Relaxed surfaces of Sr3Si2Al10 (I4/mmm)

Miller indices refer to the conventional cell with roughly a = 4.4 Å, c = 33.0 Å. A slab's termination, or an adsorbate's site, needn't be the most stable one. Unless it was free, the lattice is the bulk crystal's, which may come from another functional.

A (100) slab (50 Al, 10 Si and 15 Sr atoms), relaxed in r2SCAN:
75
Lattice="4.4553 0 0 0 32.5997 0 0 0 24.3106" pbc="T T F"
Al 0 4.009 7.63
Al 0 6.679 7.574
Al 0 25.921 7.574
Al 0 28.59 7.63
Al 2.228 8.119 7.686
Sr 0 10.875 7.678
Al 2.228 13.794 7.749
Al 2.228 18.805 7.749
Sr 0 21.725 7.678
Al 2.228 24.48 7.686
Sr 0 0 7.792
Al 2.228 2.644 7.861
Si 0 15.082 7.863
Si 0 17.518 7.863
Al 2.228 29.955 7.861
Al 0 2.662 9.917
Sr 2.228 5.42 9.912
Al 0 8.074 9.875
Al 2.228 9.604 9.883
Al 2.228 12.212 9.907
Al 2.228 20.388 9.907
Al 2.228 22.996 9.883
Al 0 24.525 9.875
Sr 2.228 27.18 9.912
Al 0 29.938 9.917
Si 2.228 1.21 9.97
Al 0 13.659 10.014
Sr 2.228 16.3 10.037
Al 0 18.94 10.014
Si 2.228 31.39 9.97
Sr 0 0 12.155
Al 2.228 2.589 12.155
Al 0 4.053 12.155
Al 0 6.682 12.155
Al 2.228 8.157 12.155
Sr 0 10.841 12.155
Al 2.228 13.631 12.155
Si 0 15.057 12.155
Si 0 17.543 12.155
Al 2.228 18.968 12.155
Sr 0 21.759 12.155
Al 2.228 24.442 12.155
Al 0 25.917 12.155
Al 0 28.547 12.155
Al 2.228 30.011 12.155
Si 2.228 1.21 14.34
Al 0 13.659 14.297
Sr 2.228 16.3 14.273
Al 0 18.94 14.297
Si 2.228 31.39 14.34
Al 0 2.662 14.393
Sr 2.228 5.42 14.399
Al 0 8.074 14.436
Al 2.228 9.604 14.428
Al 2.228 12.212 14.403
Al 2.228 20.388 14.403
Al 2.228 22.996 14.428
Al 0 24.525 14.436
Sr 2.228 27.18 14.399
Al 0 29.938 14.393
Al 2.228 2.644 16.449
Si 0 15.082 16.448
Si 0 17.518 16.448
Al 2.228 29.955 16.449
Sr 0 0 16.519
Al 2.228 8.119 16.625
Sr 0 10.875 16.633
Al 2.228 13.794 16.562
Al 2.228 18.805 16.562
Sr 0 21.725 16.633
Al 2.228 24.48 16.625
Al 0 4.009 16.681
Al 0 6.679 16.737
Al 0 25.921 16.737
Al 0 28.59 16.681

A (101) slab (30 Al, 6 Si and 9 Sr atoms), relaxed in r2SCAN with the first 15 atoms held:
45
Lattice="4.4553 0 0 -2.2277 16.4514 0 0 0 28.2625" pbc="T T F"
Al 2.228 12.962 12.114
Si 0 14.323 12.3
Si 2.228 0.318 12.635
Al 0 1.68 12.821
Sr 2.228 4.463 13.201
Al 0 7.17 13.571
Al 2.228 8.637 13.772
Al 2.228 11.247 14.128
Al 0 12.66 14.321
Sr 2.228 15.245 14.675
Al 2.228 1.378 15.028
Al 0 2.792 15.221
Al 0 5.401 15.578
Al 2.228 6.868 15.778
Sr 0 9.575 16.148
Al 2.227 13.753 7.931
Si 0 14.995 8.088
Si 2.228 0.928 8.388
Al 0 2.213 8.425
Sr 2.228 5.05 8.777
Al 0 7.731 9.195
Al 2.228 9.106 9.245
Al 2.228 11.733 9.557
Al 0 13.217 10.002
Sr 2.228 15.892 10.429
Al 2.228 2.004 10.716
Al 0 3.417 10.816
Al 0 5.984 11.164
Al 2.228 7.484 11.373
Sr 0 10.178 11.691
Al 2.228 12.301 16.577
Si 0 13.735 16.635
Si 0 16.141 16.983
Al 0 1.114 17.238
Sr 2.228 3.863 17.594
Al 0 6.537 17.982
Al 2.227 8.1 18.178
Al 0 12.102 18.65
Al 2.228 10.724 18.758
Sr 2.228 14.676 18.977
Al 2.227 0.853 19.256
Al 0 2.173 19.669
Al 0 4.822 20.056
Al 2.228 6.251 20.095
Sr 0 8.847 20.466

A (114) slab (40 Al, 8 Si and 12 Sr atoms), relaxed in r2SCAN with the first 24 atoms held:
60
Lattice="6.3008 0 0 3.1504 17.4752 0 0 0 27.1485" pbc="T T F"
Si 6.301 0.016 11.612
Al 3.15 8.983 11.701
Al 4.726 13.338 11.696
Al 7.876 13.338 11.696
Sr 6.301 10.15 12.152
Al 3.15 2.628 12.622
Al 1.575 7.034 12.636
Al 4.726 7.034 12.636
Al 3.15 11.439 12.651
Sr 6.301 3.917 13.12
Al 1.575 0.729 13.577
Al 4.726 0.729 13.577
Al 3.15 5.084 13.572
Si 6.301 14.052 13.66
Sr 3.15 15.203 14.106
Al 6.301 7.847 14.64
Al 4.726 12.202 14.634
Al 7.876 12.202 14.634
Si 6.301 16.355 14.551
Sr 3.15 9.014 15.091
Al 6.301 1.492 15.561
Al 1.575 5.898 15.575
Al 4.726 5.898 15.575
Al 6.301 10.304 15.589
Al 1.812 2.722 7.903
Al 4.489 2.723 7.903
Si 6.301 15.95 8.029
Sr 3.15 17.252 8.241
Si 3.15 0.735 8.761
Al 6.301 9.859 8.825
Al 4.547 14.317 8.879
Al 8.054 14.317 8.879
Sr 3.15 11.142 9.121
Al 6.301 3.706 9.56
Al 6.301 12.42 9.595
Al 1.735 8.072 9.668
Al 4.566 8.072 9.668
Sr 3.15 5.006 10.096
Al 6.301 6.23 10.447
Al 1.622 1.802 10.618
Al 4.679 1.801 10.618
Si 3.15 15.208 10.909
Sr 6.301 16.257 11.29
Sr 3.15 2.811 15.941
Al 6.301 3.948 16.418
Al 4.723 17.101 16.567
Al 7.879 17.101 16.567
Si 3.15 13.046 16.66
Sr 6.301 14.289 17.216
Si 3.15 15.311 17.419
Al 4.763 11.21 17.52
Al 7.838 11.211 17.52
Al 3.15 6.79 17.784
Sr 6.301 8.081 18.116
Al 3.15 0.57 18.449
Al 1.381 4.913 18.496
Al 4.92 4.913 18.496
Al 3.15 9.381 18.463
Sr 6.301 1.739 18.924
Al 3.15 3.067 19.216

A (114) slab (40 Al, 8 Si and 12 Sr atoms), relaxed in r2SCAN with the first 24 atoms held:
60
Lattice="6.3008 0 0 3.1504 17.4752 0 0 0 27.0705" pbc="T T F"
Si 3.15 15.219 11.529
Al 3.15 6.712 11.618
Al 4.726 11.066 11.612
Al 7.876 11.066 11.612
Sr 6.301 7.878 12.069
Al 3.15 0.356 12.539
Al 1.575 4.762 12.553
Al 4.726 4.762 12.553
Al 3.15 9.168 12.567
Sr 6.301 1.646 13.037
Al 3.15 2.813 13.488
Al 4.726 15.933 13.494
Al 7.876 15.933 13.494
Si 6.301 11.78 13.577
Sr 3.15 12.932 14.022
Si 6.301 14.083 14.467
Al 6.301 5.576 14.556
Al 4.726 9.93 14.551
Al 7.876 9.93 14.551
Sr 3.15 6.743 15.007
Al 1.575 3.626 15.491
Al 4.726 3.626 15.491
Al 6.301 8.032 15.506
Al 3.15 16.696 15.477
Si 6.301 13.784 8.023
Sr 3.15 15.128 8.256
Al 6.301 7.587 8.745
Si 6.301 16.031 8.714
Al 4.533 12.077 8.78
Al 8.069 12.077 8.78
Sr 3.15 8.887 9.06
Al 6.301 10.182 9.502
Al 6.301 1.371 9.576
Al 1.728 5.78 9.6
Al 4.573 5.78 9.601
Sr 3.151 2.658 9.989
Al 6.301 3.895 10.348
Al 4.764 17.008 10.507
Al 7.837 17.008 10.508
Si 3.15 12.94 10.814
Sr 6.301 13.986 11.21
Sr 3.15 0.528 15.89
Al 6.301 1.674 16.322
Al 4.71 14.859 16.491
Al 7.891 14.859 16.491
Si 3.15 10.66 16.585
Sr 6.301 11.919 17.002
Si 3.15 12.971 17.29
Al 4.782 8.887 17.478
Al 7.82 8.887 17.478
Al 3.15 4.531 17.683
Sr 6.301 5.809 18.035
Al 1.388 2.658 18.369
Al 4.913 2.658 18.369
Al 3.15 7.085 18.404
Al 6.301 15.77 18.535
Sr 3.15 17.087 18.974
Al 3.15 0.889 19.214
Al 4.47 13.961 19.208
Al 8.131 13.961 19.208

A (101) slab (30 Al, 6 Si and 9 Sr atoms), relaxed in r2SCAN:
45
Lattice="4.4553 0 0 -2.2277 16.4514 0 0 0 28.3085" pbc="T T F"
Si 2.228 1.028 7.96
Al 0.001 2.213 8.095
Sr 2.228 4.904 8.333
Al 0 7.752 8.666
Al 2.228 9.197 8.727
Al 2.228 11.805 9.17
Al 0 13.034 9.646
Sr 2.228 15.618 9.573
Al 2.228 2.02 10.253
Al 0 3.492 10.396
Al 0 6.048 10.669
Al 2.228 7.537 10.829
Sr 0 10.098 11.252
Al 2.228 12.868 11.617
Si 0 14.313 11.826
Si 2.228 0.26 12.146
Al 0 1.618 12.245
Sr 2.228 4.486 12.681
Al 0 7.189 13.081
Al 2.227 8.643 13.265
Al 2.227 11.232 13.678
Al 0 12.66 13.819
Sr 2.228 15.245 14.154
Al 2.228 1.379 14.49
Al 0 2.806 14.631
Al 0 5.395 15.043
Al 2.228 6.849 15.227
Sr 0 9.552 15.627
Al 2.227 12.42 16.063
Si 0 13.778 16.162
Si 0 16.176 16.483
Al 0 1.171 16.692
Sr 2.227 3.94 17.056
Al 0 6.501 17.479
Al 2.228 7.99 17.64
Al 2.227 10.546 17.912
Al 0 12.018 18.056
Al 2.227 1.004 18.662
Sr 2.227 14.871 18.736
Al 0 2.234 19.139
Al 0 4.842 19.582
Al 2.227 6.286 19.642
Sr 0 9.134 19.975
Al 2.227 11.825 20.213
Si 0 13.01 20.348

A (103) slab (60 Al, 12 Si and 18 Sr atoms), relaxed in r2SCAN:
90
Lattice="4.4553 0 0 0 35.2333 0 0 0 27.7787" pbc="T T F"
Sr 2.228 2.374 7.853
Sr 0 19.993 7.863
Sr 0 31.791 8.088
Al 2.228 22.451 8.732
Al 0 4.804 8.767
Al 2.228 34.091 8.884
Al 2.228 11.034 9.016
Al 0 28.628 8.995
Al 0 0.19 9.11
Al 2.228 6.138 9.094
Al 0 16.545 9.095
Al 0 23.794 9.083
Al 2.228 17.835 9.208
Si 0 12.157 9.44
Si 2.228 29.85 9.477
Al 2.228 8.644 9.987
Al 0 26.279 10.021
Al 0 2.591 10.245
Al 2.228 20.256 10.237
Si 0 14.387 10.346
Si 2.228 32.051 10.501
Al 2.228 4.054 10.779
Al 2.228 15.73 10.846
Al 0 21.708 10.754
Al 2.228 27.643 10.833
Al 0 10.007 10.856
Al 0 33.412 10.896
Sr 0 6.637 11.696
Sr 2.228 24.28 11.705
Sr 2.228 0.731 11.9
Sr 2.228 12.604 11.987
Sr 0 18.405 11.957
Sr 0 30.209 12.032
Al 2.228 9.278 12.669
Al 0 26.865 12.69
Al 0 3.28 12.837
Al 2.228 20.897 12.841
Al 0 15.002 12.899
Al 2.228 32.568 13.019
Al 0 22.276 13.341
Al 2.228 4.658 13.36
Si 0 10.585 13.353
Si 2.228 28.154 13.4
Al 2.228 16.28 13.491
Al 0 33.893 13.517
Al 2.228 7.126 14.262
Al 0 24.739 14.287
Al 0 1.128 14.419
Si 0 12.865 14.379
Al 2.228 18.743 14.437
Si 2.228 30.434 14.426
Al 0 8.451 14.759
Al 2.228 2.506 14.941
Al 0 20.122 14.938
Al 2.228 26.017 14.88
Al 2.228 14.154 15.089
Al 0 31.741 15.11
Sr 2.228 10.81 15.747
Sr 2.228 22.614 15.822
Sr 0 28.415 15.791
Sr 0 5.055 15.878
Sr 0 16.739 16.074
Sr 2.228 34.382 16.083
Al 2.228 7.607 16.883
Al 0 13.376 16.946
Al 0 25.289 16.933
Al 2.228 31.012 16.923
Al 0 1.732 17
Al 2.228 19.31 17.025
Si 0 8.968 17.278
Si 2.228 26.632 17.433
Al 2.228 3.194 17.534
Al 0 20.763 17.542
Al 2.228 14.74 17.757
Al 0 32.375 17.792
Si 0 11.169 18.302
Si 2.228 28.862 18.339
Al 0 23.183 18.571
Al 2.228 5.595 18.669
Al 2.228 17.225 18.696
Al 2.228 24.474 18.684
Al 0 34.881 18.684
Al 2.228 12.391 18.784
Al 0 29.985 18.763
Al 0 6.927 18.895
Al 2.228 0.982 19.012
Al 0 18.568 19.047
Sr 2.228 9.228 19.691
Sr 0 3.411 19.926
Sr 2.228 21.026 19.915

A (114) slab (40 Al, 8 Si and 12 Sr atoms), relaxed in r2SCAN:
60
Lattice="6.3008 0 0 3.1504 17.4752 0 0 0 27.1825" pbc="T T F"
Al 6.291 3.348 7.798
Al 1.574 7.763 7.913
Sr 3.16 4.641 8.209
Al 6.353 5.879 8.54
Al 1.658 1.638 8.858
Al 4.645 1.634 8.866
Si 3.146 14.943 8.934
Sr 6.3 16.129 9.193
Al 3.114 8.847 9.565
Si 3.154 17.269 9.626
Al 4.916 13.268 9.723
Al 7.674 13.263 9.72
Sr 6.286 10.065 9.958
Al 3.146 11.392 10.36
Al 4.749 6.927 10.468
Al 1.556 6.896 10.582
Al 3.151 2.548 10.873
Sr 6.312 3.814 11.273
Al 3.198 5.049 11.605
Al 1.495 0.672 11.706
Al 4.81 0.676 11.702
Si 6.299 14.013 11.855
Sr 3.152 15.166 12.176
Al 6.257 7.794 12.541
Al 4.615 12.151 12.527
Al 7.974 12.154 12.525
Si 6.305 16.348 12.559
Sr 3.135 8.972 12.948
Al 6.298 10.302 13.385
Al 1.581 5.907 13.566
Al 4.72 5.889 13.617
Al 6.303 1.494 13.797
Sr 3.166 2.824 14.234
Al 6.345 4.002 14.642
Si 3.147 12.923 14.624
Al 4.836 17.12 14.655
Al 7.778 17.117 14.657
Sr 6.3 14.105 15.007
Si 3.152 15.258 15.327
Al 4.806 11.123 15.476
Al 7.792 11.119 15.481
Al 3.103 6.747 15.577
Sr 6.29 7.982 15.909
Al 3.15 9.248 16.309
Al 4.744 4.9 16.6
Al 1.552 4.869 16.715
Al 3.155 0.404 16.823
Sr 6.315 1.731 17.224
Al 4.536 16.003 17.46
Al 8.078 16.008 17.462
Al 3.187 2.949 17.618
Si 6.297 12.002 17.557
Sr 3.151 13.142 17.989
Si 6.305 14.328 18.249
Al 4.643 10.158 18.325
Al 7.957 10.162 18.317
Al 6.249 5.917 18.642
Sr 3.141 7.154 18.973
Al 4.727 4.033 19.27
Al 6.31 8.448 19.384
